Relaxed structures from a DFT study of Al in place of Hf paired with a vacancy of O at the 180° domain wall on (100) in polar orthorhombic (Pca21) HfO2

They can include metastable forms and reference structures, such as a clean host or a free molecule. Learned potentials proposed many of the starting structures, and made any amorphous part.

The defect with the wall at one place (AlHf63O127, charge +1), relaxed in r2SCAN+rVV10:
191
Lattice="5.0433 5.0175 0 -5.0433 5.0175 0 -0.0796 -0.0986 41.7542" pbc="T T T"
Hf 0.1 4.908 0.174
Hf 0.1 9.925 0.174
O -2.797 5.759 0.609
O 2.246 5.759 0.609
O -1.237 3.39 1.253
O -1.237 8.408 1.253
O 1.282 3.573 1.363
O 1.282 8.591 1.363
O -0.475 0.773 1.943
O -0.475 5.791 1.943
Hf -2.404 4.871 2.442
Hf 2.639 4.871 2.442
Hf 0.07 2.547 2.785
Hf 0.07 7.565 2.785
O -3.084 6.605 3.251
O 1.959 6.605 3.251
O -1.169 3.926 3.856
O 3.874 3.926 3.856
O -3.697 3.909 3.991
O 1.346 3.909 3.991
O -0.596 1.568 4.535
O -0.596 6.586 4.535
Hf -2.437 2.547 5.05
Hf -2.437 7.565 5.05
Hf 0.085 4.875 5.399
Hf 0.085 9.892 5.399
O -3.122 5.858 5.903
O 1.921 5.858 5.903
O -1.18 3.507 6.457
O -1.18 8.524 6.456
O 1.342 3.512 6.621
O 1.342 8.529 6.621
O -0.605 0.842 7.158
O -0.605 5.859 7.158
Hf -2.44 4.883 7.671
Hf 2.604 4.883 7.671
Hf 0.078 2.55 8.015
Hf 0.078 7.567 8.015
O -3.132 6.585 8.537
O 1.912 6.586 8.537
O -1.184 3.921 9.075
O 3.859 3.92 9.074
O -3.706 3.92 9.246
O 1.337 3.92 9.247
O -0.615 1.572 9.783
O -0.614 6.589 9.782
Hf -2.446 2.552 10.29
Hf -2.445 7.57 10.291
Hf 0.074 4.885 10.633
Hf 0.074 9.903 10.634
O -3.141 5.873 11.167
O 1.901 5.872 11.165
O -1.19 3.522 11.699
O -1.189 8.541 11.694
O 1.333 3.52 11.876
O 1.333 8.537 11.873
O -0.621 0.856 12.407
O -0.622 5.871 12.407
Hf -2.451 4.893 12.911
Hf 2.593 4.895 12.91
Hf 0.066 2.562 13.254
Hf 0.069 7.572 13.253
O -3.153 6.586 13.8
O 1.898 6.593 13.793
O -1.194 3.926 14.326
O 3.85 3.922 14.309
O -3.714 3.932 14.498
O 1.326 3.93 14.505
O -0.632 1.581 15.034
O -0.631 6.59 15.034
Hf -2.455 2.561 15.534
Hf -2.457 7.579 15.53
Hf -4.978 4.898 15.86
Hf 0.06 4.888 15.887
O -3.162 5.897 16.447
O 1.882 5.885 16.422
O -1.2 8.569 16.91
O -1.203 3.53 16.961
O 1.322 3.517 17.145
O 1.325 8.55 17.115
O -0.624 0.861 17.661
O -0.65 5.89 17.665
Hf -2.467 4.905 18.156
Hf 2.588 4.906 18.152
Hf 0.069 2.535 18.529
Hf 0.049 7.608 18.469
O -3.14 6.603 19.125
O 1.859 6.612 19.051
O 3.81 3.87 19.501
O -1.195 3.907 19.568
O 1.328 3.947 19.742
O -3.774 4.012 19.745
O -0.669 1.47 20.32
O -0.634 6.603 20.286
Hf -2.452 2.569 20.732
Hf -2.395 7.63 20.77
Al -4.886 4.961 20.877
Hf 0.124 4.931 21.079
O 1.852 5.934 21.702
O -3.551 5.971 21.791
O 4.08 4.074 22.106
O -1.076 3.569 22.175
O 1.521 3.549 22.304
O 1.469 8.475 22.274
O -0.883 6.056 22.788
Hf -2.572 4.922 23.291
Hf 2.633 5.022 23.441
Hf 0.205 2.71 23.641
Hf 0.079 7.656 23.572
O 1.844 6.712 24.172
O -0.714 1.059 24.342
O -3.207 6.611 24.402
O 3.672 3.693 24.705
O -1.294 3.75 24.797
O -3.86 4.098 24.802
O 1.178 4.144 24.769
O -0.253 6.74 25.503
Hf -2.662 2.623 25.912
Hf -2.382 7.481 26.011
Hf 4.84 4.894 26.144
Hf -0.128 4.872 26.267
O 2.968 5.833 26.635
O -2.09 5.649 26.722
O 1.238 3.401 27.265
O 1.17 8.455 27.328
O -1.311 3.475 27.442
O -1.276 8.627 27.444
O 0.534 0.877 27.761
O 0.56 5.804 27.979
Hf -2.634 4.815 28.527
Hf 2.41 4.869 28.509
Hf -0.067 2.524 28.84
Hf -0.084 7.54 28.873
O -1.958 6.581 29.277
O 3.113 6.565 29.319
O -3.901 3.908 29.901
O 1.162 3.905 29.89
O -1.358 3.885 30.042
O 3.68 3.877 30.053
O 0.606 1.506 30.531
O 0.596 6.557 30.581
Hf -2.614 2.524 31.134
Hf 2.421 2.523 31.121
Hf -0.099 4.854 31.476
Hf -0.107 9.868 31.481
O -1.935 5.832 31.942
O 3.108 5.836 31.955
O 1.157 3.474 32.496
O 1.159 8.495 32.505
O -1.362 3.489 32.665
O -1.365 8.506 32.67
O 0.586 0.827 33.193
O 0.581 5.834 33.204
Hf -2.626 4.854 33.748
Hf 2.416 4.851 33.752
Hf -0.11 2.52 34.096
Hf -0.11 7.537 34.096
O -1.948 6.565 34.577
O 3.097 6.564 34.578
O -3.892 3.899 35.122
O 1.151 3.896 35.123
O -1.369 3.896 35.285
O 3.674 3.895 35.287
O 0.571 1.544 35.833
O 0.571 6.563 35.835
Hf -2.636 2.534 36.367
Hf 2.407 2.532 36.367
Hf -0.116 4.861 36.717
Hf -0.116 9.878 36.717
O -1.959 5.835 37.203
O 3.084 5.835 37.203
O 1.144 3.494 37.751
O 1.144 8.512 37.751
O -1.384 3.482 37.887
O -1.384 8.499 37.888
O 0.529 0.802 38.488
O 0.528 5.819 38.489
Hf -2.623 4.856 38.982
Hf 2.42 4.856 38.982
Hf -0.153 2.534 39.324
Hf -0.153 7.551 39.325
O -2.086 6.636 39.797
O 2.957 6.636 39.797
O -3.834 3.828 40.38
O 1.209 3.828 40.38
O -1.313 4.018 40.488
O 3.73 4.018 40.488
O 0.232 1.642 41.133
O 0.232 6.659 41.133
Hf -2.654 2.494 41.594
Hf 2.389 2.494 41.593
